Relaxed structures from a DFT study of an O vacancy holding one H in amorphous In-Ga-Zn oxide (In:Ga:Zn = 2:1:3)

They can include metastable forms and reference structures, such as a clean host or a free molecule. Learned potentials proposed many of the starting structures, and made any amorphous part.

A periodic cell (Ga12HIn24O89Zn36, charge -1), relaxed in HSE06:
162
Lattice="12.5641 0 0 0 12.5641 0 0 0 12.5641" pbc="T T T"
In 9.696 1.577 0.043
O 8.598 10.248 0.146
O 2.72 1.967 0.203
Zn 5.481 7.187 0.328
O 3.608 4.826 0.539
O 10.275 5.576 0.502
O 0.892 6.983 0.542
Zn 4.172 9.882 0.576
O 3.899 11.961 0.703
O 0.58 0.364 0.826
Ga 0.855 2.185 0.799
O 5.798 2.335 0.8
O 6.509 5.594 0.816
In 0.306 8.964 0.754
Zn 2.672 6.423 0.98
O 3.86 7.982 1.023
O 11.475 2.547 1.064
O 8.633 3.165 1.136
Zn 1.937 11.641 1.126
Ga 11.543 12.333 1.449
O 6.93 8.273 1.585
O 11.535 10.466 1.616
In 5.211 4.166 1.671
O 9.768 0.285 1.782
Zn 8.798 11.188 1.863
O 6.928 11.776 1.906
Zn 6.61 1.183 2.064
Ga 10.49 6.115 2.243
O 11.242 7.835 2.264
Zn 6.49 9.902 2.622
O 1.122 2.816 2.689
O 4.535 10.055 2.701
Zn 4.09 12.031 2.712
Zn 11.713 3.439 2.758
O 1.467 8.93 2.79
O 8.891 5.593 2.897
In 7.097 6.64 2.93
Ga 8.424 3.609 2.967
O 2.369 6.191 2.964
Ga 10.759 9.447 2.997
O 11.93 5.328 3.058
O 5.051 6.45 3.135
O 2.118 11.981 3.063
In 0.54 7.069 3.191
In 3.674 8.035 3.167
O 6.691 4.268 3.265
O 8.987 9.821 3.295
O 11.826 0.339 3.428
Zn 2.206 4.335 3.439
O 5.282 0.748 3.549
Zn 9.88 1.218 3.537
O 7.858 1.762 3.46
O 4.055 3.614 3.51
In 1.125 1.076 3.944
O 10.112 3.16 3.875
Zn 5.233 4.994 4.419
Ga 4.519 2.116 4.506
O 11.65 9.997 4.483
In 1.451 10.275 4.492
In 7.27 0.043 4.578
O 6.624 10.599 4.659
O 7.097 7.793 4.761
Zn 4.642 10.512 4.825
H 3.746 11.929 4.878
O 9.864 7.809 5.038
Ga 8.392 9.087 4.959
Zn 11.132 11.789 4.993
O 9.346 12.545 4.951
O 3.498 8.932 5.078
O 2.824 1.662 5.194
O 0.274 7.393 5.219
O 1.66 4.861 5.454
O 0.045 2.269 5.75
O 5.811 2.433 5.784
Zn 10.842 3.269 5.762
O 7.935 5.269 5.752
Zn 11.467 8.602 5.864
Ga 9.427 6.309 6.006
Ga 0.182 5.81 6.062
Zn 1.787 3.014 6.227
O 5.051 5.596 6.153
In 7.57 3.396 6.336
O 10.967 5.247 6.306
Zn 3.232 12.512 6.48
O 8.534 9.949 6.611
O 7.308 0.037 6.693
Zn 3.253 5.463 6.653
In 6.572 6.883 6.7
O 9.403 2.542 6.848
O 11.314 12.216 6.889
Zn 9.373 0.453 6.974
O 4.549 10.991 6.972
In 6.634 10.618 7.134
In 3.776 9.041 7.249
Zn 12.408 1.198 7.382
Zn 6.104 1.26 7.434
O 8.611 7.228 7.432
O 1.6 0.02 7.54
O 1.72 9.193 7.511
In 0.334 10.825 7.481
O 2.885 3.786 7.628
O 5.812 8.645 7.581
O 11.436 9.251 7.66
O 0.466 6.208 7.876
O 4.341 0.843 7.992
O 3.248 6.962 8.017
O 6.999 2.802 8.305
Ga 1.51 7.612 8.384
In 9.414 9.183 8.369
O 12.209 3.723 8.649
O 6.315 5.975 8.784
Zn 1.456 4.287 8.923
In 11.175 5.533 8.881
O 9.269 0.755 8.999
In 3.993 2.552 8.994
O 9.198 4.846 9.064
Zn 4.481 11.763 9.143
O 6.446 11.25 9.218
O 12.291 1.018 9.345
In 9.083 2.783 9.258
O 3.852 9.802 9.421
Zn 1.601 0.573 9.477
Zn 6.498 4.22 9.531
In 8.203 6.7 9.502
O 10.41 7.502 9.476
O 0.253 10.765 9.64
In 4.273 6.157 9.713
O 7.808 8.734 9.76
Zn 11.862 8.972 9.821
O 9.749 10.772 9.804
O 2.166 2.469 9.914
Zn 8.128 12.021 9.878
Zn 11.028 12.29 9.933
In 5.822 9.228 10.04
O 1.157 8.133 10.106
O 4.631 4.117 10.168
Zn 12.225 2.672 10.312
O 2.298 5.443 10.331
In 2.072 10.139 10.463
O 2.93 12.173 10.507
O 4.985 1.386 10.818
O 11.783 5.658 10.882
O 10.331 2.844 11.035
O 7.488 3.456 11.038
O 5.157 7.446 10.981
Zn 0.908 6.499 11.239
In 2.771 3.726 11.584
O 8.456 6.797 11.621
Zn 10.523 7.05 11.575
O 7.718 0.579 11.719
Ga 6.492 2.012 11.689
O 11.365 8.848 11.796
Zn 10.247 10.481 11.768
Ga 3.671 0.641 11.922
O 0.66 3.434 11.959
O 5.769 10.035 11.992
O 10.804 12.381 11.985
Zn 11.424 4.212 12.277
Zn 7.878 8.509 12.428
In 8.263 4.871 12.546
O 1.914 10.064 12.537
Zn 6.943 11.445 12.476

A periodic cell (Ga12HIn24O89Zn36, charge +1), relaxed in r2SCAN:
162
Lattice="12.5641 0 0 0 12.5641 0 0 0 12.5641" pbc="T T T"
O 1.935 10.054 0.01
In 9.69 1.569 0.057
O 8.528 10.266 0.069
O 2.746 2.044 0.275
Zn 5.503 7.178 0.273
O 3.647 4.886 0.468
O 10.35 5.589 0.536
O 0.87 6.945 0.527
Zn 4.073 9.867 0.469
In 0.292 8.933 0.74
Ga 0.875 2.202 0.837
O 5.748 2.296 0.8
O 6.527 5.586 0.778
O 3.861 11.96 0.818
O 0.639 0.367 0.9
Zn 2.66 6.434 0.926
O 3.877 7.99 0.987
O 11.5 2.552 1.097
O 8.636 3.144 1.147
Zn 1.93 11.595 1.242
O 6.943 8.271 1.401
Ga 11.558 12.336 1.424
O 11.578 10.47 1.6
In 5.2 4.182 1.663
O 9.775 0.27 1.792
Zn 8.78 11.19 1.801
O 6.884 11.777 1.83
Zn 6.577 1.174 2.077
Ga 10.506 6.139 2.285
O 11.292 7.854 2.296
Zn 6.518 9.88 2.405
O 1.129 2.832 2.731
Zn 4.169 11.985 2.741
Zn 11.725 3.474 2.786
O 1.507 8.925 2.781
O 4.579 10.01 2.75
O 8.887 5.6 2.882
O 2.356 6.17 2.923
In 7.097 6.663 2.855
Ga 8.428 3.6 2.975
Ga 10.799 9.489 3.001
O 5.054 6.368 3.068
In 3.669 7.951 3.123
O 11.909 5.357 3.204
O 9.026 9.846 3.237
O 2.21 11.954 3.211
O 6.693 4.234 3.251
In 0.552 7.086 3.255
O 11.848 0.326 3.433
O 7.853 1.74 3.428
Zn 2.225 4.333 3.443
Zn 9.91 1.222 3.529
O 4.051 3.568 3.533
O 5.289 0.633 3.705
O 10.11 3.161 3.886
In 1.124 1.092 3.991
Zn 5.295 4.948 4.427
O 11.734 10.033 4.491
In 1.499 10.275 4.458
In 7.321 0.024 4.552
Ga 4.53 2.093 4.554
O 6.781 10.542 4.572
O 7.042 7.829 4.703
Zn 4.86 10.162 4.702
Ga 8.313 9.18 4.905
O 9.82 7.857 5.003
Zn 11.158 11.822 5.005
O 9.382 12.559 4.96
O 3.45 8.814 5.073
O 2.877 1.525 5.291
O 0.334 7.485 5.332
O 1.671 4.88 5.438
O 0.07 2.295 5.747
O 7.92 5.316 5.736
O 5.771 2.519 5.843
Zn 10.845 3.286 5.758
Zn 11.368 8.643 5.855
Ga 9.407 6.36 5.992
O 5.047 5.652 6.113
Ga 0.186 5.817 6.058
Zn 1.816 3.009 6.205
O 10.961 5.299 6.336
In 7.581 3.442 6.375
O 4.49 11.058 6.421
H 1.266 8.502 6.504
Zn 3.261 5.485 6.605
O 8.494 9.978 6.62
O 7.315 0.094 6.665
In 6.553 6.94 6.667
Zn 3.223 12.545 6.652
O 9.418 2.563 6.859
O 11.328 12.343 6.886
Zn 9.381 0.488 6.97
In 6.59 10.725 7.098
In 3.751 9.118 7.201
Zn 6.095 1.287 7.421
O 8.571 7.285 7.429
O 1.573 8.914 7.354
Zn 12.367 1.365 7.484
In 0.236 10.928 7.53
O 1.57 0.04 7.62
O 2.918 3.796 7.586
O 5.797 8.756 7.585
O 11.399 9.327 7.627
O 0.524 6.096 7.896
O 3.342 6.992 8.002
O 4.391 0.761 8.097
O 6.985 2.796 8.333
In 9.377 9.213 8.381
O 12.179 3.598 8.59
Ga 1.62 7.393 8.552
In 11.164 5.475 8.816
O 6.31 5.981 8.773
In 4.026 2.578 8.937
Zn 1.43 4.21 8.87
O 9.294 0.741 8.997
O 9.173 4.827 8.995
O 3.765 9.948 9.219
O 6.448 11.291 9.179
In 9.079 2.768 9.283
O 12.303 0.996 9.428
O 10.432 7.499 9.422
In 8.222 6.685 9.477
Zn 1.618 0.59 9.551
Zn 6.532 4.234 9.555
O 0.254 10.712 9.642
Zn 4.649 12.012 9.626
In 4.319 6.131 9.717
Zn 11.865 8.931 9.795
O 9.738 10.775 9.821
O 2.198 2.485 9.888
O 7.784 8.722 9.927
In 5.756 9.26 9.939
Zn 8.138 12.029 9.893
Zn 10.997 12.302 9.959
O 1.196 8.143 10.139
O 4.656 4.082 10.204
O 2.278 5.47 10.224
Zn 12.207 2.672 10.354
In 2.089 10.182 10.491
O 2.894 12.205 10.658
O 11.788 5.605 10.825
O 5.005 1.245 10.857
O 7.498 3.429 11.042
O 5.079 7.535 10.962
O 10.327 2.864 11.064
Zn 0.896 6.447 11.247
In 2.776 3.746 11.556
O 8.53 6.711 11.574
Zn 10.564 7.007 11.559
O 7.751 0.575 11.697
Ga 6.503 1.988 11.702
O 11.348 8.827 11.776
O 5.481 10.333 11.758
Zn 10.248 10.47 11.78
O 0.673 3.436 11.958
O 10.836 12.364 12.011
Ga 3.666 0.673 12.075
Zn 7.961 8.49 12.19
Zn 11.448 4.209 12.312
Zn 6.878 11.449 12.399
In 8.311 4.846 12.556

A periodic cell (Ga12HIn24O89Zn36, charge +1), relaxed in HSE06:
162
Lattice="12.5641 0 0 0 12.5641 0 0 0 12.5641" pbc="T T T"
In 9.698 1.575 0.06
O 8.535 10.258 0.063
O 2.731 2.033 0.261
Zn 5.492 7.18 0.29
O 3.633 4.862 0.492
O 10.331 5.589 0.526
O 0.889 6.97 0.52
Zn 4.066 9.869 0.471
In 0.294 8.938 0.732
Ga 0.864 2.202 0.834
O 5.76 2.301 0.807
O 6.519 5.58 0.773
O 3.849 11.961 0.818
O 0.623 0.371 0.895
Zn 2.668 6.432 0.95
O 3.874 7.995 1.01
O 11.497 2.557 1.092
O 8.643 3.151 1.135
Zn 1.919 11.605 1.234
O 6.941 8.267 1.411
Ga 11.554 12.335 1.43
O 11.582 10.469 1.596
In 5.21 4.176 1.658
O 9.779 0.27 1.784
Zn 8.781 11.188 1.793
O 6.886 11.763 1.823
Zn 6.566 1.155 2.081
Ga 10.502 6.14 2.268
O 11.29 7.852 2.294
Zn 6.513 9.88 2.425
O 1.129 2.828 2.73
Zn 4.148 11.977 2.748
Zn 11.723 3.477 2.781
O 1.5 8.93 2.806
O 4.576 10.012 2.774
O 8.879 5.61 2.86
O 2.347 6.184 2.938
In 7.098 6.668 2.857
Ga 8.422 3.597 2.961
Ga 10.793 9.484 2.989
O 5.061 6.386 3.069
In 3.664 7.955 3.139
O 6.696 4.237 3.238
O 11.912 5.365 3.167
O 9.025 9.841 3.233
O 2.19 11.967 3.209
In 0.545 7.095 3.259
O 11.85 0.333 3.435
O 7.845 1.731 3.423
Zn 2.232 4.337 3.44
Zn 9.895 1.222 3.523
O 4.06 3.571 3.535
O 5.282 0.628 3.707
O 10.101 3.164 3.873
In 1.121 1.098 3.985
Zn 5.295 4.963 4.414
O 11.709 10.034 4.478
In 1.467 10.297 4.464
In 7.314 0.031 4.566
Ga 4.539 2.095 4.551
O 6.792 10.549 4.576
O 7.054 7.825 4.705
Zn 4.88 10.131 4.725
Ga 8.317 9.179 4.91
O 9.368 0.003 4.96
O 9.818 7.861 5.023
Zn 11.143 11.824 4.997
O 3.517 8.758 5.098
O 2.881 1.531 5.28
O 0.331 7.476 5.327
O 1.675 4.885 5.449
O 0.071 2.293 5.747
O 7.932 5.312 5.74
O 5.799 2.511 5.825
Zn 10.838 3.297 5.752
Zn 11.378 8.649 5.85
Ga 9.409 6.361 6
O 5.072 5.635 6.12
Ga 0.194 5.821 6.072
Zn 1.819 3.014 6.193
O 10.968 5.306 6.326
In 7.582 3.456 6.385
O 4.495 11.047 6.438
H 1.294 8.495 6.491
Zn 3.286 5.475 6.624
O 8.48 9.962 6.633
O 7.302 0.079 6.668
In 6.557 6.942 6.665
Zn 3.23 12.547 6.654
O 9.409 2.572 6.848
O 11.327 12.319 6.882
Zn 9.379 0.502 6.965
In 6.59 10.716 7.11
In 3.764 9.109 7.206
O 1.597 8.898 7.34
Zn 6.104 1.3 7.418
O 8.563 7.274 7.433
Zn 12.386 1.32 7.458
In 0.246 10.916 7.51
O 1.572 0.034 7.614
O 2.907 3.788 7.594
O 5.799 8.749 7.578
O 11.401 9.329 7.629
O 0.521 6.112 7.903
O 3.35 6.975 8.024
O 4.4 0.784 8.102
O 7 2.808 8.326
In 9.378 9.206 8.38
Ga 1.631 7.398 8.544
O 12.186 3.637 8.612
In 11.168 5.486 8.836
O 6.313 5.979 8.792
In 3.992 2.576 8.945
Zn 1.436 4.23 8.886
O 9.28 0.764 8.996
O 9.187 4.833 9.012
O 3.773 9.918 9.226
O 6.445 11.283 9.179
In 9.073 2.783 9.29
O 12.298 1 9.409
O 10.427 7.503 9.416
In 8.218 6.686 9.474
Zn 1.604 0.572 9.552
Zn 6.517 4.223 9.557
O 0.299 10.708 9.61
Zn 4.66 12.024 9.628
In 4.326 6.127 9.733
Zn 11.877 8.944 9.784
O 9.738 10.78 9.802
O 2.188 2.478 9.905
O 7.777 8.719 9.906
In 5.757 9.252 9.947
Zn 8.136 12.034 9.888
Zn 10.961 12.344 9.951
O 1.204 8.144 10.126
O 4.642 4.074 10.191
Zn 12.208 2.673 10.342
O 2.294 5.466 10.251
In 2.102 10.173 10.483
O 2.899 12.196 10.649
O 11.79 5.624 10.832
O 5.008 1.236 10.876
O 7.49 3.43 11.049
O 5.084 7.528 10.966
O 10.325 2.853 11.058
Zn 0.9 6.463 11.242
Zn 10.557 7.017 11.548
In 2.764 3.743 11.569
O 8.522 6.711 11.567
O 7.748 0.573 11.697
Ga 6.506 1.985 11.711
O 11.358 8.836 11.767
O 5.483 10.319 11.759
Zn 10.246 10.477 11.761
O 0.668 3.435 11.961
O 10.823 12.375 12.003
Ga 3.657 0.666 12.069
Zn 7.956 8.483 12.206
Zn 11.438 4.212 12.3
Zn 6.88 11.438 12.402
In 8.299 4.854 12.558
O 1.927 10.056 12.561

A periodic cell (Ga12HIn24O89Zn36, charge +1), relaxed in r2SCAN:
162
Lattice="12.5641 0 0 0 12.5641 0 0 0 12.5641" pbc="T T T"
O 1.975 10.035 0.015
In 9.717 1.56 0.071
O 8.546 10.265 0.127
Zn 5.524 7.126 0.225
O 2.745 2.025 0.255
O 3.672 4.852 0.443
O 10.319 5.548 0.536
O 0.884 6.962 0.503
Zn 4.112 9.801 0.456
O 3.926 11.936 0.72
Ga 0.876 2.177 0.815
O 5.752 2.277 0.803
O 6.534 5.557 0.795
In 0.307 8.956 0.76
O 0.658 0.338 0.931
Zn 2.678 6.402 0.858
O 3.911 7.936 0.977
O 11.505 2.512 1.081
O 8.624 3.111 1.165
Zn 2.014 11.625 1.171
O 6.958 8.233 1.428
Ga 11.575 12.311 1.463
In 5.191 4.172 1.687
O 11.595 10.451 1.66
O 9.791 0.257 1.826
Zn 8.78 11.19 1.848
O 6.856 11.796 1.881
Zn 6.688 1.264 2.088
Ga 10.463 6.122 2.277
O 11.25 7.827 2.271
Zn 6.56 9.824 2.448
Zn 4.51 12.001 2.541
O 1.123 2.828 2.711
O 4.599 9.998 2.734
Zn 11.714 3.443 2.754
O 1.537 8.83 2.792
O 8.874 5.572 2.924
O 2.385 6.099 2.852
In 7.087 6.633 2.867
Ga 8.448 3.594 2.997
Ga 10.799 9.443 3.041
O 5.058 6.292 3.077
In 0.554 6.975 3.082
In 3.689 7.886 3.098
O 2.428 12.212 3.098
O 11.876 5.315 3.154
O 6.694 4.174 3.27
O 9.023 9.836 3.266
Zn 2.247 4.296 3.426
O 11.884 0.304 3.464
O 7.904 1.737 3.49
O 4.054 3.531 3.544
Zn 9.938 1.204 3.571
O 5.35 0.644 3.745
H 2.302 11.498 3.761
O 10.135 3.147 3.894
In 1.106 1.156 4.031
Zn 5.318 4.893 4.471
Ga 4.524 2.065 4.579
O 11.698 9.97 4.561
O 6.763 10.515 4.594
In 7.34 12.554 4.562
O 7.033 7.809 4.711
Zn 4.808 10.153 4.685
In 1.431 9.628 4.832
Ga 8.302 9.161 4.93
O 9.796 7.837 5.017
Zn 11.186 11.773 5.01
O 9.405 12.523 4.983
O 3.518 8.673 5.088
O 0.309 7.525 5.162
O 2.853 1.549 5.325
O 1.637 4.927 5.401
O 7.886 5.292 5.747
O 0.071 2.308 5.758
Zn 10.85 3.317 5.768
O 5.731 2.542 5.887
Zn 11.323 8.59 5.923
Ga 0.16 5.893 5.993
Ga 9.367 6.339 5.994
O 5.008 5.666 6.118
Zn 1.796 3.079 6.213
O 10.952 5.317 6.284
In 7.589 3.403 6.366
O 4.481 11.062 6.4
Zn 3.201 5.606 6.558
O 8.496 9.971 6.639
Zn 3.202 12.539 6.644
O 7.319 0.094 6.672
In 6.522 6.938 6.679
O 9.436 2.552 6.858
O 11.351 12.283 6.889
Zn 9.401 0.472 6.982
In 6.587 10.724 7.101
In 3.748 9.169 7.25
O 1.621 9.258 7.312
Zn 6.105 1.281 7.447
Zn 12.393 1.308 7.442
O 8.552 7.274 7.439
O 1.554 0.013 7.617
O 2.885 3.9 7.566
O 5.79 8.769 7.606
O 11.401 9.273 7.69
In 0.213 10.903 7.657
O 0.45 6.255 7.82
O 3.224 7.082 7.968
O 4.371 0.787 8.072
O 7.005 2.796 8.339
Ga 1.469 7.687 8.309
In 9.354 9.207 8.413
O 12.201 3.7 8.592
In 3.998 2.634 8.846
In 11.161 5.54 8.824
O 6.277 5.994 8.764
Zn 1.429 4.319 8.874
O 9.307 0.743 9.001
O 9.182 4.837 8.998
O 6.448 11.306 9.188
In 9.082 2.776 9.281
O 3.819 10.019 9.289
O 12.286 1.03 9.389
Zn 1.609 0.632 9.54
Zn 6.502 4.24 9.544
In 8.193 6.675 9.492
O 10.387 7.51 9.471
Zn 4.623 12.026 9.573
In 4.239 6.165 9.652
O 2.198 2.505 9.846
O 0.182 10.763 9.767
O 9.736 10.778 9.846
O 7.784 8.721 9.943
Zn 11.822 8.941 9.867
Zn 8.144 12.037 9.891
In 5.766 9.262 9.962
Zn 11.026 12.303 10
O 4.631 4.103 10.144
O 1.172 8.187 10.052
Zn 12.205 2.711 10.31
O 2.276 5.459 10.271
In 2.077 10.197 10.485
O 2.867 12.229 10.643
O 5.03 1.241 10.828
O 11.791 5.645 10.84
O 5.048 7.517 10.934
O 7.484 3.43 11.034
O 10.328 2.867 11.064
Zn 0.904 6.526 11.177
In 2.78 3.734 11.532
O 8.496 6.708 11.594
Zn 10.531 7.006 11.591
O 7.766 0.571 11.718
Ga 6.509 1.979 11.698
O 11.336 8.822 11.825
Zn 10.241 10.472 11.806
O 0.67 3.413 11.944
O 5.624 10.191 11.863
Ga 3.687 0.692 12.023
O 10.854 12.357 12.041
Zn 7.926 8.508 12.207
Zn 11.467 4.22 12.288
Zn 6.913 11.458 12.429
In 8.3 4.814 12.546

A periodic cell (Ga12HIn24O89Zn36, charge +1), relaxed in HSE06:
162
Lattice="12.5641 0 0 0 12.5641 0 0 0 12.5641" pbc="T T T"
O 1.969 10.04 0.005
In 9.728 1.565 0.071
O 8.552 10.257 0.124
O 2.731 2.016 0.237
Zn 5.511 7.128 0.242
O 3.654 4.828 0.472
O 10.298 5.548 0.521
O 0.897 6.978 0.499
Zn 4.107 9.801 0.46
O 3.921 11.943 0.715
Ga 0.867 2.178 0.81
O 5.767 2.284 0.809
O 6.525 5.552 0.79
In 0.314 8.955 0.756
O 0.643 0.344 0.921
Zn 2.678 6.399 0.886
O 3.904 7.937 1
O 11.504 2.516 1.074
O 8.633 3.118 1.151
Zn 2.009 11.641 1.154
O 6.954 8.228 1.445
Ga 11.575 12.307 1.464
In 5.202 4.166 1.682
O 11.602 10.448 1.656
O 9.8 0.256 1.818
Zn 8.785 11.187 1.843
O 6.862 11.784 1.875
Zn 6.683 1.244 2.092
Ga 10.461 6.123 2.257
O 11.247 7.825 2.273
Zn 6.554 9.824 2.473
Zn 4.493 11.997 2.544
O 1.123 2.825 2.711
Zn 11.711 3.446 2.746
O 4.594 10.002 2.749
O 1.526 8.827 2.796
O 8.868 5.579 2.896
O 2.371 6.114 2.874
In 7.087 6.635 2.872
Ga 8.446 3.591 2.981
Ga 10.8 9.44 3.034
O 11.881 5.322 3.11
O 5.064 6.307 3.079
In 0.543 6.987 3.104
In 3.682 7.885 3.112
O 2.42 12.241 3.087
O 6.698 4.178 3.256
O 9.028 9.832 3.266
Zn 2.253 4.3 3.42
O 11.89 0.309 3.465
O 7.901 1.728 3.484
O 4.063 3.534 3.546
Zn 9.927 1.202 3.566
O 5.351 0.641 3.742
H 2.297 11.533 3.747
O 10.13 3.148 3.881
In 1.101 1.166 4.027
Zn 5.32 4.904 4.461
Ga 4.535 2.067 4.573
O 11.687 9.965 4.55
O 6.772 10.519 4.587
In 7.338 12.557 4.573
O 7.044 7.804 4.713
Zn 4.822 10.131 4.704
In 1.443 9.676 4.807
Ga 8.309 9.156 4.934
O 9.794 7.84 5.037
Zn 11.181 11.768 5.001
O 9.397 12.528 4.984
O 3.532 8.659 5.092
O 0.306 7.513 5.168
O 2.859 1.552 5.311
O 1.64 4.928 5.418
O 7.898 5.287 5.748
O 0.077 2.302 5.758
Zn 10.845 3.326 5.761
O 5.761 2.537 5.865
Zn 11.34 8.594 5.918
Ga 0.168 5.896 6.013
Ga 9.37 6.339 6.002
O 5.028 5.66 6.122
Zn 1.802 3.083 6.204
O 10.958 5.321 6.275
In 7.593 3.417 6.378
O 4.487 11.053 6.415
Zn 3.222 5.594 6.58
Zn 3.205 12.539 6.64
O 7.303 0.076 6.67
In 6.525 6.941 6.68
O 8.475 9.953 6.651
O 9.429 2.557 6.843
O 11.357 12.252 6.885
Zn 9.399 0.481 6.977
In 6.582 10.713 7.114
In 3.743 9.166 7.25
O 1.635 9.251 7.343
Zn 6.11 1.292 7.436
Zn 12.41 1.261 7.418
O 8.544 7.26 7.442
O 2.882 3.886 7.578
O 5.776 8.762 7.59
O 1.558 12.559 7.617
O 11.396 9.274 7.694
In 0.223 10.883 7.651
O 0.445 6.27 7.832
O 3.23 7.069 7.988
O 4.376 0.807 8.075
O 7.016 2.804 8.333
Ga 1.482 7.684 8.322
In 9.354 9.201 8.411
O 12.21 3.735 8.609
In 11.162 5.548 8.845
O 6.282 5.993 8.778
In 3.971 2.628 8.866
Zn 1.438 4.337 8.887
O 9.295 0.761 8.995
O 9.193 4.839 9.017
O 6.445 11.297 9.187
In 9.077 2.785 9.289
O 3.824 10.003 9.298
O 12.283 1.032 9.371
Zn 1.597 0.619 9.542
Zn 6.492 4.23 9.544
In 8.191 6.677 9.49
O 10.379 7.51 9.467
Zn 4.623 12.023 9.564
In 4.248 6.164 9.664
O 0.209 10.766 9.752
O 9.738 10.779 9.832
O 2.19 2.5 9.864
O 7.774 8.718 9.908
Zn 11.828 8.95 9.863
Zn 8.145 12.041 9.884
In 5.765 9.255 9.968
Zn 11.013 12.322 9.994
O 4.62 4.1 10.132
O 1.174 8.191 10.055
Zn 12.208 2.71 10.296
O 2.292 5.462 10.292
In 2.082 10.191 10.479
O 2.872 12.223 10.634
O 5.033 1.241 10.841
O 11.792 5.66 10.846
O 5.052 7.511 10.937
O 7.478 3.431 11.04
O 10.329 2.853 11.056
Zn 0.906 6.535 11.18
In 2.766 3.736 11.544
O 8.483 6.713 11.588
Zn 10.524 7.014 11.583
O 7.762 0.567 11.718
Ga 6.514 1.976 11.706
O 11.345 8.828 11.823
Zn 10.238 10.476 11.793
O 0.665 3.415 11.946
O 5.626 10.174 11.864
Ga 3.682 0.69 12.012
O 10.844 12.364 12.034
Zn 7.92 8.501 12.234
Zn 11.454 4.22 12.274
Zn 6.912 11.445 12.435
In 8.286 4.822 12.547

A periodic cell (Ga12HIn24O89Zn36, charge +1), relaxed in r2SCAN:
162
Lattice="12.5641 0 0 0 12.5641 0 0 0 12.5641" pbc="T T T"
In 9.706 1.535 0.092
O 1.938 10.011 0.058
O 8.529 10.229 0.089
Zn 5.487 7.078 0.167
O 2.734 2.062 0.267
O 3.743 4.888 0.39
O 10.324 5.608 0.519
O 0.86 6.879 0.493
Zn 4.078 9.833 0.508
In 0.288 8.867 0.744
Ga 0.882 2.193 0.831
O 5.767 2.283 0.838
O 6.576 5.57 0.768
Zn 2.664 6.38 0.842
O 3.906 7.919 0.932
O 3.819 11.948 0.911
O 0.673 0.355 1.013
O 11.505 2.514 1.078
O 8.65 3.13 1.153
Zn 1.906 11.523 1.325
O 6.947 8.253 1.38
Ga 11.575 12.286 1.449
In 5.226 4.181 1.684
O 11.735 10.439 1.715
O 9.797 0.219 1.831
Zn 8.805 11.117 1.848
O 6.913 11.76 1.774
Zn 6.571 1.125 2.104
Ga 10.5 6.135 2.275
O 11.336 7.833 2.339
Zn 6.511 9.879 2.341
O 1.13 2.78 2.732
O 1.571 8.773 2.725
O 4.566 9.949 2.712
Zn 11.713 3.391 2.788
O 2.415 6.067 2.837
In 7.126 6.653 2.826
Zn 4.149 11.92 2.828
O 8.91 5.599 2.939
Ga 8.441 3.557 2.98
O 11.896 5.272 3.116
O 5.104 6.28 3.052
In 3.727 7.844 3.057
In 0.594 6.931 3.188
Ga 10.998 9.468 3.155
O 6.722 4.184 3.273
O 9.251 9.916 3.342
Zn 2.25 4.255 3.425
O 2.178 11.796 3.355
O 11.85 0.284 3.496
O 7.867 1.675 3.453
O 4.079 3.529 3.533
Zn 9.919 1.16 3.574
O 5.293 0.593 3.728
O 10.101 3.113 3.891
In 1.127 1.047 3.991
In 1.648 9.985 4.415
O 6.867 10.497 4.351
Zn 5.344 4.886 4.477
Ga 4.529 2.054 4.568
O 12.016 10.044 4.629
In 7.356 12.531 4.587
O 7.108 7.827 4.68
Zn 4.991 10.06 4.676
Ga 8.365 9.206 4.902
O 3.486 8.772 4.984
O 9.922 7.961 5.143
Zn 11.213 11.797 5.088
O 9.431 12.529 5.056
O 0.294 7.407 5.2
O 2.852 1.502 5.271
O 1.61 4.87 5.351
O 0.036 2.29 5.742
O 7.87 5.346 5.748
Zn 10.841 3.277 5.757
O 5.727 2.591 5.866
Ga 0.127 5.798 6.006
O 4.928 5.779 6.047
Ga 9.362 6.415 5.973
Zn 11.58 8.671 6.086
Zn 1.778 3.011 6.164
O 10.896 5.303 6.324
O 2.027 10.688 6.336
O 4.653 11.12 6.301
In 7.6 3.453 6.375
Zn 3.128 5.625 6.5
In 6.476 7.005 6.64
O 8.328 9.975 6.629
O 7.313 0.119 6.68
Zn 3.136 12.464 6.659
O 9.423 2.57 6.872
Zn 9.398 0.501 7.009
O 11.434 12.31 6.962
In 3.6 9.308 7.127
H 10.762 9.671 7.246
In 6.528 10.768 7.197
Zn 6.084 1.317 7.418
O 8.496 7.293 7.441
O 2.84 3.9 7.508
Zn 12.37 1.462 7.587
O 5.65 8.78 7.598
O 0.377 8.907 7.597
In 0.411 11.07 7.668
O 1.57 0.36 7.762
O 0.5 6.018 7.858
O 3.097 7.218 7.853
O 4.387 0.765 8.087
O 7.009 2.811 8.325
Ga 1.344 7.581 8.379
In 9.31 9.215 8.364
O 12.113 3.56 8.578
O 6.206 5.97 8.702
In 3.904 2.616 8.773
Zn 1.36 4.27 8.835
In 11.119 5.484 8.761
O 9.297 0.751 9.005
O 9.139 4.858 9.014
O 3.686 10.054 9.18
O 6.413 11.319 9.249
In 9.049 2.783 9.305
O 10.533 7.614 9.292
In 8.095 6.671 9.443
Zn 6.437 4.218 9.532
O 12.255 1.022 9.561
In 4.178 6.184 9.551
Zn 1.581 0.675 9.712
Zn 4.614 12.091 9.676
O 0.186 10.751 9.751
O 9.71 10.769 9.834
O 2.162 2.555 9.865
O 7.726 8.717 9.899
Zn 11.907 8.941 9.854
In 5.675 9.265 9.915
Zn 8.133 12.051 9.905
Zn 11.003 12.265 9.997
O 4.574 4.092 10.06
O 1.244 8.146 10.145
O 2.259 5.454 10.207
Zn 12.149 2.733 10.392
In 2.074 10.185 10.546
O 2.85 12.216 10.745
O 11.753 5.619 10.774
O 5.005 1.185 10.94
O 5.019 7.499 10.868
O 7.434 3.428 11.026
O 10.262 2.903 11.11
Zn 0.888 6.456 11.176
In 2.803 3.749 11.516
O 8.527 6.698 11.51
Zn 10.537 7.001 11.513
O 7.778 0.571 11.701
Ga 6.502 1.962 11.732
O 11.321 8.802 11.81
O 5.46 10.303 11.771
Zn 10.225 10.444 11.778
O 0.672 3.47 11.978
O 10.86 12.311 12.073
Ga 3.667 0.654 12.159
Zn 7.938 8.466 12.175
Zn 11.463 4.241 12.345
Zn 6.89 11.422 12.374
In 8.33 4.803 12.502
